Relaxed structures: In0.8125Ga0.1875As0.875Sb0.125/In0.75Al0.25As0.875Sb0.125 on InAs(001)

Each layer is strained to the substrate's lattice, and an alloy is one quasirandom cell.

Bulk In0.8125Ga0.1875As0.875Sb0.125, strained in its (001) plane (14 As, 3 Ga, 13 In and 2 Sb atoms), relaxed in r2SCAN+rVV10:
32
Lattice="8.6069 0 0 0 8.6069 0 0 0 12.0706" pbc="T T T"
In 0.031 4.364 0.802
In 4.271 4.351 0.775
In 0.019 8.546 0.781
In 4.282 8.559 0.755
As 2.169 4.388 2.322
As 6.437 4.398 2.292
As 2.168 8.518 2.324
As 6.436 8.513 2.29
In 2.156 2.164 3.747
Ga 2.237 6.438 3.676
Ga 6.362 6.456 3.68
In 6.449 2.151 3.767
Sb 0.007 6.442 5.097
As 4.287 6.434 5.083
As 0.025 2.178 5.275
As 4.277 2.168 5.278
In 4.196 8.549 6.678
In 0.123 0.039 6.77
In 4.277 4.354 6.762
In 0.02 4.279 6.852
Sb 6.439 0.015 8.293
As 6.432 4.293 8.299
As 2.171 4.393 8.386
As 2.182 8.512 8.392
In 2.165 2.153 9.842
Ga 2.155 6.445 9.803
In 6.442 2.24 9.928
In 6.459 6.372 9.875
As 0.117 6.44 11.248
As 4.191 6.441 11.244
As 0.02 2.165 11.407
As 4.282 2.165 11.405

A superlattice of the two layers (5 Al, 41 As, 5 Ga, 38 In and 7 Sb atoms), relaxed in r2SCAN:
96
Lattice="8.6069 0 0 0 8.6069 0 0 0 36.0314" pbc="T T T"
In 4.332 4.21 0.848
In 8.58 4.335 0.764
In 4.284 0.077 0.922
In 0.016 8.574 0.879
As 2.143 4.365 2.293
As 6.465 4.344 2.38
As 2.148 8.55 2.426
As 6.452 8.55 2.409
Ga 2.237 6.413 3.687
Ga 6.358 6.442 3.723
In 2.124 2.202 3.817
In 6.478 2.147 3.904
Sb 0.013 6.425 5.127
As 4.277 6.418 5.115
As 4.26 2.171 5.334
As 0.041 2.179 5.391
In 4.189 8.54 6.716
In 0.131 0.008 6.825
In 4.272 4.352 6.809
In 0.023 4.298 6.918
Sb 6.437 0.007 8.337
As 6.427 4.295 8.336
As 2.174 4.396 8.432
As 2.186 8.503 8.444
Ga 2.158 6.436 9.843
In 2.161 2.156 9.88
In 6.46 6.36 9.916
In 6.447 2.247 9.963
As 0.121 6.416 11.283
As 4.19 6.424 11.268
As 4.282 2.181 11.432
As 0.021 2.188 11.45
In 0.011 8.542 12.84
In 4.292 8.554 12.806
In 4.25 4.359 12.891
In 0.051 4.372 12.956
As 2.173 8.512 14.343
As 6.434 8.499 14.334
As 6.415 4.42 14.398
As 2.189 4.402 14.503
In 2.187 2.091 15.822
In 6.418 2.133 15.787
Ga 2.252 6.522 15.793
Ga 6.344 6.487 15.779
As 8.605 2.115 17.245
Sb 8.604 6.486 17.181
As 4.295 6.593 17.231
As 4.306 2.033 17.366
In 4.234 4.341 18.665
In 0.092 4.214 18.763
Al 4.305 8.601 18.772
In 8.587 0.083 18.877
As 2.274 0.028 20.219
As 6.318 0.052 20.255
As 2.192 4.272 20.303
Sb 6.436 4.271 20.33
In 2.14 6.476 21.732
In 2.229 2.126 21.846
In 6.484 6.575 21.829
In 6.36 2.054 21.986
As 0.034 2.13 23.327
As 0.032 6.482 23.293
Sb 4.285 6.46 23.495
As 4.246 2.136 23.583
In 0.027 4.32 24.821
In 0.046 8.595 24.843
Al 4.272 0.068 24.938
Al 4.282 4.226 24.933
As 6.376 0.012 26.221
As 6.367 4.288 26.251
As 2.248 4.393 26.344
As 2.244 8.513 26.32
In 2.202 2.124 27.741
Al 2.207 6.484 27.736
In 6.39 6.47 27.748
In 6.401 2.134 27.769
As 0.11 6.478 29.064
As 0.013 2.135 29.152
As 4.284 2.046 29.342
As 4.181 6.568 29.253
In 0.107 4.317 30.573
In 4.199 4.326 30.689
In 0.024 8.6 30.657
Al 4.27 8.595 30.728
As 2.222 0.02 32.143
As 6.377 0.015 32.078
Sb 6.498 4.301 32.214
As 2.108 4.274 32.252
In 2.082 6.482 33.667
In 6.535 6.597 33.726
In 6.455 2.026 33.804
In 2.137 2.112 33.777
As 4.294 2.113 35.313
As 8.604 2.101 35.348
As 0.016 6.508 35.287
Sb 4.297 6.477 35.314
